Relaxed point defects in CdS2O6F2 (P-3)

Each is one defect in a periodic cell, named by the atoms that it adds and removes. Nearby atoms may have rearranged, and its site needn't be the most stable one. Unless it was free, the lattice is the bulk crystal's, which may come from another functional.

Cl in place of one S atom (Cd8ClF16O48S15, charge +1), loosely relaxed in HSE06:
88
Lattice="-5.129 -8.8837 0 -10.258 0 0 0 0 -13.777" pbc="T T T"
Cd -10.259 -8.882 -13.77
O -11.028 -4.744 -12.467
O -8.33 -2.737 -12.472
O -1.161 -1.402 -12.468
O -8.507 -0.338 -12.45
O -10.86 -7.145 -12.431
O -8.862 -5.793 -12.448
O -3.153 -2.752 -12.449
O -6.336 -1.389 -12.43
O -3.325 -0.346 -12.429
O -5.736 -7.135 -12.278
O -3.779 -5.841 -12.282
O -5.882 -4.794 -12.273
S -10.252 -5.895 -12.1
S -7.723 -1.49 -12.102
S -2.545 -1.498 -12.1
Cl -5.13 -5.923 -11.965
F -10.252 -5.871 -10.57
F -7.746 -1.504 -10.572
F -2.523 -1.51 -10.57
F -5.128 -5.924 -10.396
F -12.825 -7.4 -10.137
F -7.688 -7.402 -10.134
F -10.258 -2.96 -10.12
F -5.131 -2.965 -10.136
S -12.824 -7.404 -8.584
S -7.694 -7.402 -8.581
S -10.258 -2.961 -8.572
S -5.129 -2.964 -8.583
O -12.062 -8.569 -8.258
O -14.216 -7.486 -8.258
O -9.083 -7.48 -8.256
O -7.068 -6.157 -8.254
O -4.363 -4.129 -8.259
O -4.5 -1.723 -8.255
O -6.925 -8.561 -8.249
O -12.205 -6.16 -8.25
O -9.493 -4.123 -8.24
O -11.647 -3.042 -8.239
O -6.516 -3.049 -8.25
O -9.634 -1.718 -8.238
Cd -7.701 -4.45 -6.881
Cd -2.569 -4.433 -6.884
Cd -10.248 -0.001 -6.882
Cd -5.129 -0.002 -6.91
O -10.907 -7.179 -5.568
O -6.283 -1.414 -5.562
O -3.329 -0.294 -5.561
O -5.755 -7.164 -5.541
O -8.882 -5.869 -5.546
O -3.74 -5.843 -5.54
O -11.027 -4.775 -5.549
O -5.893 -4.759 -5.539
O -8.306 -2.72 -5.548
O -3.204 -2.702 -5.546
O -1.185 -1.39 -5.546
O -8.431 -0.315 -5.544
S -10.273 -5.946 -5.22
S -5.129 -5.922 -5.204
S -7.669 -1.482 -5.217
S -2.576 -1.459 -5.216
F -10.283 -5.96 -3.673
F -5.129 -5.923 -3.656
F -7.655 -1.483 -3.67
F -2.584 -1.448 -3.67
F -10.265 -2.971 -3.432
F -12.908 -7.374 -3.143
F -7.619 -7.338 -3.143
F -5.113 -3.05 -3.141
S -10.26 -2.968 -1.907
S -12.851 -7.383 -1.612
S -7.66 -7.394 -1.612
S -5.139 -2.994 -1.61
O -9.587 -4.181 -1.547
O -11.646 -2.943 -1.542
O -9.545 -1.778 -1.55
O -12.092 -8.553 -1.296
O -6.917 -8.573 -1.281
O -9.052 -7.463 -1.299
O -12.205 -6.15 -1.275
O -6.53 -3.049 -1.276
O -4.503 -1.753 -1.293
O -14.227 -7.442 -1.202
O -7.02 -6.177 -1.193
O -4.402 -4.156 -1.197
Cd -7.879 -4.398 -0.131
Cd -12.695 -4.307 -0.126
Cd -10.205 -0.189 -0.134

Cl in place of one S atom (Cd8ClF16O48S15, charge -1), loosely relaxed in HSE06:
88
Lattice="-5.129 -8.8837 0 -10.258 0 0 0 0 -13.777" pbc="T T T"
Cd -5.153 -8.713 -13.746
Cd -7.585 -4.517 -13.695
Cd -2.714 -4.615 -13.317
O -4.276 -6.442 -13.099
O -3.351 -2.475 -12.667
O -10.892 -7.096 -12.47
O -10.79 -4.688 -12.508
O -8.768 -5.964 -12.413
O -8.21 -2.78 -12.351
O -6.283 -1.343 -12.394
O -1.247 -1.313 -12.443
O -8.485 -0.382 -12.433
O -3.337 -0.105 -12.438
O -5.935 -5.01 -12.193
S -2.65 -1.342 -12.175
S -10.17 -5.907 -12.119
S -7.667 -1.491 -12.064
O -6.062 -7.386 -12.027
Cl -5.156 -6.225 -11.917
F -3.076 -4.899 -11.26
F -10.215 -5.909 -10.571
F -2.713 -1.465 -10.629
F -7.674 -1.444 -10.515
F -12.794 -7.498 -10.112
F -7.883 -7.48 -10.05
F -10.278 -2.899 -10.149
F -5.167 -2.932 -10.123
S -12.845 -7.443 -8.583
S -5.165 -2.958 -8.595
S -10.274 -2.926 -8.616
S -7.776 -7.415 -8.525
O -14.246 -7.49 -8.28
O -7.119 -6.166 -8.276
O -9.515 -4.095 -8.29
O -4.428 -4.136 -8.256
O -11.658 -2.997 -8.262
O -9.641 -1.694 -8.25
O -12.12 -8.609 -8.169
O -7.002 -8.569 -8.181
O -12.202 -6.211 -8.246
O -6.556 -3.02 -8.249
O -4.531 -1.729 -8.217
O -9.136 -7.459 -8.082
Cd -2.577 -4.449 -6.998
Cd -5.156 -8.879 -6.9
Cd -7.718 -4.43 -6.933
Cd -5.187 -0.044 -6.829
O -5.776 -7.145 -5.579
O -8.873 -5.801 -5.556
O -3.758 -5.839 -5.621
O -11.037 -4.751 -5.615
O -5.906 -4.745 -5.58
O -3.184 -2.769 -5.577
O -10.864 -7.15 -5.516
O -8.377 -2.743 -5.545
O -6.376 -1.411 -5.471
O -1.201 -1.403 -5.542
O -3.375 -0.374 -5.499
O -8.533 -0.343 -5.488
S -10.263 -5.887 -5.22
S -5.138 -5.906 -5.249
S -7.77 -1.508 -5.157
S -2.583 -1.528 -5.196
F -5.107 -5.903 -3.711
F -10.266 -5.826 -3.683
F -2.576 -1.574 -3.66
F -7.796 -1.546 -3.62
F -12.582 -7.379 -3.314
F -7.666 -7.412 -3.285
F -5.18 -3.078 -3.17
F -10.363 -2.946 -3.052
S -12.851 -7.489 -1.789
O -14.245 -7.806 -1.745
S -7.695 -7.398 -1.737
S -5.098 -2.942 -1.623
S -10.299 -3.052 -1.494
O -12.015 -8.583 -1.385
O -6.962 -8.572 -1.372
O -9.09 -7.445 -1.428
O -7.044 -6.169 -1.403
O -4.538 -1.637 -1.449
O -12.462 -6.221 -1.281
O -9.384 -4.139 -1.293
O -4.282 -4.036 -1.231
O -6.47 -3.036 -1.21
O -11.647 -3.309 -1.126
O -9.774 -1.781 -1.105
Cd -10.257 -8.84 -0.016

Cl in place of one S atom (Cd8ClF16O48S15, atomic moments summing to 0.9 μB), loosely relaxed in HSE06:
88
Lattice="-5.129 -8.8837 0 -10.258 0 0 0 0 -13.777" pbc="T T T"
Cd -10.255 -8.853 -13.765
Cd -7.687 -4.521 -13.691
Cd -2.593 -4.473 -13.638
O -4.971 -6.731 -13.143
O -3.146 -2.517 -12.563
O -8.423 -0.387 -12.564
O -10.942 -7.113 -12.46
O -10.875 -4.699 -12.521
O -1.117 -1.217 -12.457
O -3.261 -0.124 -12.48
O -8.836 -5.949 -12.387
O -8.196 -2.781 -12.352
O -6.243 -1.375 -12.375
S -2.516 -1.306 -12.156
S -10.244 -5.913 -12.107
S -7.642 -1.488 -12.092
O -6.151 -5.145 -11.876
Cl -5.177 -6.209 -11.805
F -3.283 -5.235 -11.715
O -5.52 -7.239 -10.892
F -10.318 -5.881 -10.571
F -7.721 -1.371 -10.56
F -2.542 -1.359 -10.616
F -10.318 -2.905 -10.171
F -8.041 -7.478 -10.069
F -12.805 -7.45 -10.088
F -5.082 -2.902 -10.143
S -10.3 -2.914 -8.629
S -5.113 -2.94 -8.602
S -12.832 -7.416 -8.548
S -7.826 -7.374 -8.547
O -7.165 -6.116 -8.369
O -9.515 -4.065 -8.307
O -4.364 -4.115 -8.278
O -11.682 -3.014 -8.272
O -6.509 -3.018 -8.293
O -9.691 -1.664 -8.29
O -12.1 -8.588 -8.171
O -7.03 -8.519 -8.233
O -14.226 -7.457 -8.226
O -12.188 -6.18 -8.224
O -4.493 -1.708 -8.215
O -9.16 -7.408 -8.031
Cd -7.711 -4.408 -6.964
Cd -5.197 -8.856 -6.923
Cd -12.82 -4.442 -6.918
Cd -5.176 -0.038 -6.815
O -5.811 -7.11 -5.61
O -8.843 -5.788 -5.561
O -3.768 -5.832 -5.574
O -11.007 -4.732 -5.575
O -5.898 -4.705 -5.609
O -8.391 -2.71 -5.604
O -10.846 -7.133 -5.524
O -3.192 -2.753 -5.523
O -6.383 -1.393 -5.478
O -1.206 -1.389 -5.543
O -3.378 -0.354 -5.462
O -8.535 -0.307 -5.538
S -5.163 -5.882 -5.258
S -10.229 -5.881 -5.219
S -7.785 -1.479 -5.203
S -2.583 -1.507 -5.172
F -10.217 -5.854 -3.676
F -5.183 -5.887 -3.715
F -7.841 -1.522 -3.661
F -2.544 -1.542 -3.629
F -12.541 -7.316 -3.318
F -7.674 -7.36 -3.24
F -10.254 -3.095 -3.202
F -5.23 -3.093 -3.108
O -14.203 -7.766 -1.762
S -12.804 -7.476 -1.81
S -7.692 -7.4 -1.703
S -10.236 -3.123 -1.661
S -5.17 -2.984 -1.571
O -11.972 -8.576 -1.424
O -6.936 -8.574 -1.382
O -9.081 -7.484 -1.378
O -12.416 -6.222 -1.253
O -7.062 -6.173 -1.321
O -9.458 -4.281 -1.344
O -11.619 -3.2 -1.31
O -9.599 -1.89 -1.311
O -4.544 -1.721 -1.342
O -4.407 -4.127 -1.172
O -6.545 -3.045 -1.165
Cd -10.185 -0.05 -0.186

Ga in place of one Cd atom (Cd7F16GaO48S16, charge +1), loosely relaxed in r2SCAN+rVV10:
88
Lattice="-5.1292 -8.884 0 -10.2583 0 0 0 0 -13.7762" pbc="T T T"
O -5.667 -7.378 -12.645
O -1.031 -1.227 -12.648
O -8.678 -0.287 -12.65
O -10.921 -7.157 -12.498
O -3.696 -5.959 -12.483
O -8.857 -5.882 -12.495
O -10.994 -4.731 -12.498
O -8.434 -2.702 -12.482
O -3.245 -0.226 -12.483
O -5.916 -4.973 -12.436
O -2.991 -2.641 -12.436
O -6.47 -1.274 -12.431
S -5.089 -6.114 -12.173
S -7.872 -1.418 -12.174
S -2.415 -1.355 -12.175
S -10.258 -5.923 -12.148
F -5.132 -6.275 -10.637
F -10.26 -5.923 -10.598
F -7.996 -1.299 -10.638
F -2.25 -1.311 -10.639
F -5.127 -2.961 -10.16
F -12.803 -7.394 -10.128
F -7.709 -7.391 -10.127
F -10.255 -2.984 -10.127
S -12.812 -7.41 -8.556
S -7.693 -7.394 -8.555
S -10.265 -2.969 -8.555
S -5.127 -2.962 -8.586
O -4.368 -4.144 -8.258
O -6.53 -3.028 -8.257
O -4.484 -1.714 -8.256
O -12.069 -8.603 -8.233
O -6.943 -8.583 -8.231
O -14.217 -7.465 -8.233
O -9.092 -7.444 -8.211
O -12.158 -6.173 -8.209
O -7.032 -6.154 -8.229
O -9.522 -4.155 -8.208
O -11.67 -3.015 -8.233
O -9.612 -1.725 -8.23
Cd -12.821 -4.442 -6.889
Cd -7.692 -4.443 -6.888
Cd -10.257 0 -6.889
Cd -5.128 0 -6.889
O -5.864 -4.731 -5.564
O -3.227 -2.712 -5.567
O -6.293 -1.439 -5.565
O -10.901 -7.169 -5.521
O -5.772 -7.16 -5.546
O -8.855 -5.855 -5.516
O -3.715 -5.87 -5.545
O -11.017 -4.739 -5.518
O -8.352 -2.73 -5.546
O -1.169 -1.42 -5.545
O -8.442 -0.302 -5.545
O -3.317 -0.282 -5.544
S -10.258 -5.921 -5.189
S -5.119 -5.917 -5.221
S -7.692 -1.49 -5.221
S -2.573 -1.475 -5.22
F -10.26 -5.924 -3.615
F -5.126 -5.904 -3.649
F -7.677 -1.493 -3.649
F -2.582 -1.49 -3.648
F -5.129 -2.962 -3.178
F -13.129 -7.578 -3.145
F -7.398 -7.58 -3.144
F -10.248 -2.616 -3.145
S -12.964 -7.531 -1.61
S -7.513 -7.466 -1.608
S -5.128 -2.963 -1.627
S -10.293 -2.777 -1.61
O -12.392 -6.242 -1.35
O -12.133 -8.659 -1.301
O -8.914 -7.611 -1.343
O -6.95 -6.183 -1.299
O -4.391 -4.156 -1.28
O -9.464 -3.917 -1.345
O -6.528 -3.003 -1.277
O -11.686 -2.928 -1.303
O -4.464 -1.729 -1.278
O -6.705 -8.6 -1.142
O -14.349 -7.663 -1.14
O -9.717 -1.51 -1.14
Cd -12.82 -4.443 -0.004
Cd -7.693 -4.445 0
Cd -5.127 -0.001 0
Ga 0 -0.001 -0.007

Ga in place of one Cd atom (Cd7F16GaO48S16, charge -1), loosely relaxed in r2SCAN+rVV10:
88
Lattice="-5.1292 -8.884 0 -10.2583 0 0 0 0 -13.7762" pbc="T T T"
Cd -5.135 -0.007 -13.773
O -3.774 -5.877 -12.484
O -5.854 -4.626 -12.482
O -3.345 -2.758 -12.471
O -8.343 -2.687 -12.497
O -6.216 -1.522 -12.472
O -3.299 -0.33 -12.471
O -10.884 -7.189 -12.376
O -8.871 -5.829 -12.375
O -11.056 -4.764 -12.368
O -5.898 -7.043 -12.219
O -1.227 -1.594 -12.235
O -8.283 -0.271 -12.193
S -5.161 -5.832 -12.069
S -2.643 -1.556 -12.065
S -7.607 -1.518 -12.062
S -10.27 -5.928 -12.049
F -10.266 -5.933 -10.474
F -5.045 -5.654 -10.5
F -7.516 -1.735 -10.496
F -2.831 -1.546 -10.494
F -12.839 -7.393 -10.116
F -7.698 -7.419 -10.118
F -10.252 -2.961 -10.116
F -5.128 -2.968 -10.078
S -12.832 -7.4 -8.562
S -7.701 -7.415 -8.564
S -10.253 -2.966 -8.562
S -5.128 -2.968 -8.526
O -12.081 -8.586 -8.228
O -6.951 -8.597 -8.212
O -14.23 -7.455 -8.208
O -9.102 -7.472 -8.227
O -12.178 -6.16 -8.221
O -7.053 -6.172 -8.224
O -9.502 -4.152 -8.227
O -4.396 -4.162 -8.18
O -11.654 -3.025 -8.221
O -6.528 -3.004 -8.18
O -9.604 -1.727 -8.21
O -4.461 -1.737 -8.182
Cd -12.825 -4.448 -6.886
Cd -7.697 -4.445 -6.891
Cd -5.133 -0.007 -6.896
Cd -0.004 -0.005 -6.89
O -10.928 -7.16 -5.606
O -5.793 -7.165 -5.574
O -8.86 -5.894 -5.604
O -3.742 -5.869 -5.553
O -10.992 -4.736 -5.601
O -5.892 -4.74 -5.556
O -8.344 -2.718 -5.56
O -3.216 -2.733 -5.56
O -6.291 -1.424 -5.561
O -1.166 -1.436 -5.57
O -8.439 -0.293 -5.573
O -3.316 -0.306 -5.56
S -10.259 -5.931 -5.259
S -5.144 -5.927 -5.218
S -7.693 -1.476 -5.222
S -2.565 -1.491 -5.221
F -10.259 -5.935 -3.707
F -5.152 -5.933 -3.664
F -7.692 -1.472 -3.668
F -2.562 -1.493 -3.666
F -12.541 -7.359 -3.278
F -7.88 -7.203 -3.282
F -10.371 -3.25 -3.291
F -5.135 -2.962 -3.305
S -7.795 -7.386 -1.712
S -12.753 -7.336 -1.709
S -10.249 -3.068 -1.723
S -5.138 -2.968 -1.731
O -7.122 -8.633 -1.554
O -14.17 -7.289 -1.558
O -9.508 -1.858 -1.583
O -4.349 -4.13 -1.409
O -6.538 -3.069 -1.409
O -4.525 -1.707 -1.402
O -12.107 -8.563 -1.288
O -9.188 -7.38 -1.308
O -7.061 -6.209 -1.295
O -12.045 -6.138 -1.302
O -9.558 -4.274 -1.308
O -11.634 -3.014 -1.304
Cd -7.706 -4.451 -0.008
Cd -2.572 -4.447 -0.004
Ga -10.257 -0.012 -0.005

Ga in place of one Cd atom (Cd17F36GaO108S36, atomic moments summing to 0.9 μB), relaxed in r2SCAN+rVV10:
198
Lattice="-15.3875 0 0 -7.6937 -13.3259 0 -7.6937 4.442 13.7762" pbc="T T T"
Cd -20.517 -8.888 0.001
Cd -15.387 -8.884 0.002
Cd -12.824 -4.441 0
Cd -5.123 0.001 0.001
O -8.317 -11.662 1.291
O -18.606 -11.606 1.332
O -13.476 -11.603 1.331
O -21.665 -10.335 1.327
O -16.55 -10.312 1.333
O -11.42 -10.309 1.333
O -18.699 -9.179 1.333
O -13.57 -9.176 1.334
O -8.437 -9.23 1.316
O -16.043 -7.162 1.331
O -10.91 -7.165 1.331
O -5.781 -7.162 1.329
O -19.114 -5.866 1.331
O -13.987 -5.869 1.331
O -8.856 -5.87 1.33
O -16.135 -4.735 1.333
O -11.005 -4.738 1.331
O -5.876 -4.735 1.331
O -13.503 -2.725 1.326
O -8.348 -2.721 1.329
O -3.176 -2.689 1.313
O -16.514 -1.375 1.29
O -11.464 -1.41 1.316
O -6.293 -1.426 1.329
O -13.63 -0.295 1.294
O -8.443 -0.295 1.332
O -3.293 -0.267 1.324
S -2.527 -1.445 1.648
S -17.952 -10.366 1.671
S -12.822 -10.363 1.671
S -7.681 -10.412 1.65
S -15.388 -5.922 1.67
S -10.257 -5.924 1.669
S -5.128 -5.922 1.669
S -12.866 -1.472 1.651
S -7.694 -1.481 1.668
F -23.082 -10.431 3.216
F -17.951 -10.366 3.234
F -12.822 -10.365 3.234
F -20.516 -5.924 3.232
F -15.387 -5.923 3.233
F -10.256 -5.924 3.232
F -12.875 -1.455 3.216
F -7.692 -1.482 3.232
F -17.892 -1.446 3.213
F -20.514 -11.848 3.652
F -15.387 -11.845 3.654
F -10.257 -11.842 3.652
F -17.952 -7.404 3.653
F -12.823 -7.402 3.654
F -7.696 -7.41 3.651
F -15.391 -2.962 3.652
F -10.261 -2.955 3.652
F -5.12 -2.958 3.651
S -23.083 -7.409 5.215
S -17.951 -7.405 5.216
S -12.823 -7.403 5.217
S -20.51 -2.961 5.215
S -15.39 -2.962 5.215
S -10.259 -2.958 5.216
S -17.95 1.482 5.215
S -12.82 1.477 5.215
S -7.692 1.48 5.217
O -24.99 -10.604 5.556
O -19.86 -10.608 5.554
O -14.731 -10.606 5.556
O -22.335 -8.595 5.553
O -17.204 -8.592 5.554
O -12.076 -8.59 5.555
O -19.352 -7.459 5.555
O -14.224 -7.457 5.555
O -9.097 -7.462 5.554
O -22.429 -6.168 5.553
O -17.297 -6.165 5.556
O -12.168 -6.163 5.556
O -19.763 -4.148 5.552
O -14.642 -4.148 5.553
O -9.51 -4.145 5.552
O -16.791 -3.016 5.555
O -11.66 -3.013 5.555
O -6.524 -3.016 5.552
O -19.857 -1.721 5.555
O -14.736 -1.722 5.555
O -9.605 -1.718 5.556
O -17.202 0.296 5.553
O -12.073 0.291 5.554
O -6.945 0.293 5.554
O -14.221 1.424 5.555
O -9.093 1.427 5.556
O -3.963 1.428 5.553
Cd -20.517 -8.887 6.884
Cd -15.387 -8.885 6.888
Cd -10.26 -8.885 6.889
Cd -17.95 -4.444 6.889
Cd -12.824 -4.44 6.885
Cd -7.693 -4.442 6.886
Cd -15.387 0 6.887
Cd -10.257 0.002 6.89
Cd -5.126 0.001 6.885
O -26.81 -10.313 8.221
O -21.68 -10.311 8.219
O -16.553 -10.308 8.22
O -23.829 -9.177 8.221
O -18.701 -9.175 8.221
O -13.571 -9.18 8.221
O -21.169 -7.166 8.219
O -16.038 -7.162 8.22
O -10.916 -7.163 8.219
O -24.248 -5.867 8.222
O -19.114 -5.872 8.219
O -13.983 -5.868 8.219
O -21.263 -4.739 8.222
O -16.132 -4.736 8.222
O -11.01 -4.736 8.222
O -18.605 -2.721 8.219
O -13.477 -2.719 8.219
O -8.344 -2.718 8.22
O -21.677 -1.423 8.22
O -16.55 -1.427 8.22
O -11.421 -1.426 8.22
O -18.698 -0.294 8.221
O -13.57 -0.293 8.221
O -8.438 -0.29 8.221
O -16.042 1.722 8.219
O -10.914 1.724 8.221
O -5.784 1.719 8.219
S -23.081 -10.364 8.558
S -17.954 -10.362 8.559
S -12.824 -10.367 8.559
S -20.515 -5.926 8.559
S -15.384 -5.922 8.559
S -10.262 -5.923 8.559
S -17.951 -1.481 8.558
S -12.823 -1.48 8.559
S -7.69 -1.477 8.559
F -25.652 -5.926 10.123
F -20.513 -5.929 10.122
F -15.382 -5.922 10.122
F -23.078 -1.476 10.123
F -17.951 -1.483 10.122
F -12.822 -1.481 10.122
F -20.517 2.957 10.122
F -15.387 2.961 10.121
F -10.26 2.963 10.123
F -23.079 -7.402 10.543
F -20.516 -2.961 10.543
F -15.387 -2.962 10.542
F -10.257 -2.961 10.543
F -17.952 1.48 10.541
F -12.822 1.482 10.541
F -17.898 -7.426 10.556
F -12.873 -7.436 10.556
F -7.69 1.537 10.554
S -28.24 -7.437 12.122
S -23.078 -7.404 12.107
S -17.905 -7.413 12.122
S -25.645 -2.963 12.106
S -20.516 -2.962 12.106
S -15.385 -2.963 12.105
S -23.09 1.52 12.119
S -17.952 1.478 12.105
S -12.822 1.482 12.104
O -27.475 -8.615 12.446
O -22.329 -8.59 12.444
O -24.479 -7.459 12.446
O -22.425 -6.163 12.446
O -17.267 -6.162 12.449
O -24.897 -4.15 12.443
O -19.768 -4.148 12.444
O -14.638 -4.15 12.442
O -21.917 -3.016 12.445
O -16.786 -3.016 12.444
O -11.659 -3.019 12.444
O -24.992 -1.722 12.446
O -19.862 -1.721 12.444
O -14.731 -1.723 12.444
O -17.204 0.292 12.442
O -12.075 0.294 12.442
O -19.353 1.424 12.442
O -14.223 1.427 12.442
O -9.105 1.446 12.445
O -17.298 2.718 12.444
O -12.168 2.722 12.443
O -17.141 -8.592 12.474
O -19.306 -7.477 12.458
O -14.255 -7.508 12.477
O -27.594 -6.192 12.458
O -22.335 0.337 12.455
O -22.451 2.769 12.475
Cd -17.948 -4.446 13.775
Cd -15.386 -0.001 13.774
Cd -10.256 0.004 13.774
Cd -17.955 4.441 13.774
Ga -7.687 4.438 13.766

Ga in place of one Cd atom (Cd7F16GaO48S16, charge +1), loosely relaxed in HSE06:
88
Lattice="-5.1292 -8.884 0 -10.2583 0 0 0 0 -13.7762" pbc="T T T"
O -5.641 -7.372 -12.636
O -1.053 -1.206 -12.639
O -8.684 -0.313 -12.637
O -10.897 -7.156 -12.504
O -8.871 -5.861 -12.501
O -3.712 -5.937 -12.473
O -11.003 -4.755 -12.503
O -8.409 -2.702 -12.473
O -3.257 -0.252 -12.472
O -5.931 -4.998 -12.424
O -2.965 -2.645 -12.424
O -6.485 -1.247 -12.42
S -5.089 -6.113 -12.159
S -7.872 -1.421 -12.157
S -2.418 -1.36 -12.159
S -10.258 -5.925 -12.145
F -5.133 -6.282 -10.644
F -10.259 -5.923 -10.614
F -8.002 -1.294 -10.643
F -2.247 -1.31 -10.643
F -5.127 -2.962 -10.162
F -12.798 -7.391 -10.116
F -7.712 -7.391 -10.116
F -10.255 -2.988 -10.116
S -12.81 -7.405 -8.566
S -7.697 -7.39 -8.566
S -10.265 -2.97 -8.566
S -5.128 -2.96 -8.61
O -4.358 -4.12 -8.277
O -6.517 -3.05 -8.275
O -4.509 -1.715 -8.274
O -12.056 -8.577 -8.242
O -6.935 -8.557 -8.241
O -14.201 -7.486 -8.241
O -9.082 -7.463 -8.218
O -12.177 -6.171 -8.216
O -7.058 -6.153 -8.238
O -9.512 -4.135 -8.217
O -11.656 -3.039 -8.241
O -9.635 -1.727 -8.239
Cd -12.821 -4.442 -6.888
Cd -7.692 -4.442 -6.887
Cd -10.257 -0.001 -6.888
Cd -5.128 0 -6.888
O -5.873 -4.751 -5.556
O -3.208 -2.714 -5.56
O -6.303 -1.421 -5.557
O -10.877 -7.17 -5.504
O -5.749 -7.158 -5.538
O -8.869 -5.833 -5.499
O -3.728 -5.845 -5.536
O -11.027 -4.764 -5.499
O -8.326 -2.732 -5.538
O -1.185 -1.4 -5.536
O -8.451 -0.327 -5.536
O -3.33 -0.308 -5.535
S -10.258 -5.924 -5.166
S -5.119 -5.916 -5.21
S -7.688 -1.494 -5.211
S -2.576 -1.48 -5.211
F -5.127 -5.9 -3.66
F -7.672 -1.493 -3.661
F -2.586 -1.494 -3.661
F -10.259 -5.923 -3.615
F -5.129 -2.961 -3.164
F -13.131 -7.577 -3.142
F -7.392 -7.586 -3.138
F -10.247 -2.611 -3.142
S -12.964 -7.528 -1.626
S -7.513 -7.463 -1.623
S -5.128 -2.96 -1.633
S -10.294 -2.774 -1.625
O -8.899 -7.639 -1.353
O -12.42 -6.241 -1.361
O -9.452 -3.89 -1.357
O -12.121 -8.632 -1.31
O -6.974 -6.184 -1.305
O -4.382 -4.13 -1.277
O -11.671 -2.954 -1.311
O -6.514 -3.024 -1.273
O -4.487 -1.73 -1.274
O -6.697 -8.571 -1.149
O -14.33 -7.682 -1.146
O -9.741 -1.516 -1.148
Cd -12.821 -4.444 -0.003
Cd -7.693 -4.443 0
Ga -10.255 -0.002 -0.005
Cd -5.128 -0.002 0

Ga in place of one Cd atom (Cd7F16GaO48S16, atomic moments summing to 0.9 μB), loosely relaxed in HSE06:
88
Lattice="-5.1292 -8.884 0 -10.2583 0 0 0 0 -13.7762" pbc="T T T"
O -5.728 -7.208 -12.479
O -1.15 -1.364 -12.48
O -8.501 -0.32 -12.477
O -10.9 -7.158 -12.447
O -8.869 -5.862 -12.447
O -3.727 -5.86 -12.435
O -11.006 -4.751 -12.445
O -5.891 -4.802 -12.442
O -8.335 -2.727 -12.436
O -3.156 -2.704 -12.445
O -6.336 -1.382 -12.439
O -3.314 -0.3 -12.437
S -5.117 -5.961 -12.115
S -10.258 -5.925 -12.108
S -7.726 -1.473 -12.114
S -2.536 -1.457 -12.118
F -5.133 -5.984 -10.572
F -10.258 -5.924 -10.567
F -2.509 -1.455 -10.574
F -7.742 -1.449 -10.571
F -12.815 -7.399 -10.11
F -7.697 -7.402 -10.11
F -10.256 -2.966 -10.111
F -5.129 -2.961 -10.123
S -12.819 -7.403 -8.569
S -7.695 -7.4 -8.569
S -10.259 -2.963 -8.569
S -5.129 -2.961 -8.581
O -12.061 -8.571 -8.234
O -6.934 -8.565 -8.233
O -14.208 -7.481 -8.234
O -9.082 -7.476 -8.227
O -12.189 -6.165 -8.224
O -7.062 -6.161 -8.233
O -9.5 -4.128 -8.228
O -4.365 -4.124 -8.245
O -11.648 -3.037 -8.234
O -6.517 -3.042 -8.243
O -9.631 -1.723 -8.232
O -4.503 -1.719 -8.243
Cd -7.693 -4.442 -6.889
Cd -2.564 -4.442 -6.889
Cd -10.257 0 -6.889
Cd -5.128 0 -6.889
O -3.196 -2.72 -5.553
O -6.304 -1.408 -5.55
O -10.883 -7.166 -5.535
O -5.755 -7.162 -5.545
O -8.869 -5.843 -5.534
O -3.737 -5.847 -5.544
O -11.021 -4.761 -5.533
O -5.886 -4.757 -5.548
O -8.323 -2.724 -5.545
O -1.178 -1.403 -5.543
O -8.453 -0.32 -5.543
O -3.325 -0.314 -5.543
S -10.258 -5.924 -5.197
S -5.126 -5.922 -5.208
S -7.692 -1.485 -5.208
S -2.567 -1.482 -5.208
F -10.258 -5.923 -3.655
F -5.129 -5.919 -3.667
F -7.689 -1.484 -3.667
F -2.57 -1.485 -3.667
F -12.868 -7.428 -3.208
F -7.645 -7.431 -3.21
F -5.128 -2.961 -3.21
F -10.25 -2.91 -3.21
S -12.845 -7.428 -1.664
S -7.656 -7.412 -1.666
S -5.128 -2.961 -1.668
S -10.265 -2.928 -1.666
O -12.065 -8.584 -1.344
O -6.881 -8.567 -1.31
O -14.232 -7.522 -1.305
O -9.046 -7.505 -1.338
O -12.227 -6.18 -1.336
O -7.047 -6.16 -1.342
O -9.493 -4.088 -1.338
O -4.379 -4.134 -1.332
O -11.655 -3.028 -1.346
O -6.517 -3.023 -1.329
O -9.652 -1.681 -1.306
O -4.485 -1.727 -1.33
Cd -12.822 -4.442 -0.001
Cd -7.692 -4.444 0
Ga -10.254 -0.002 -0.007
Cd -5.127 -0.001 0
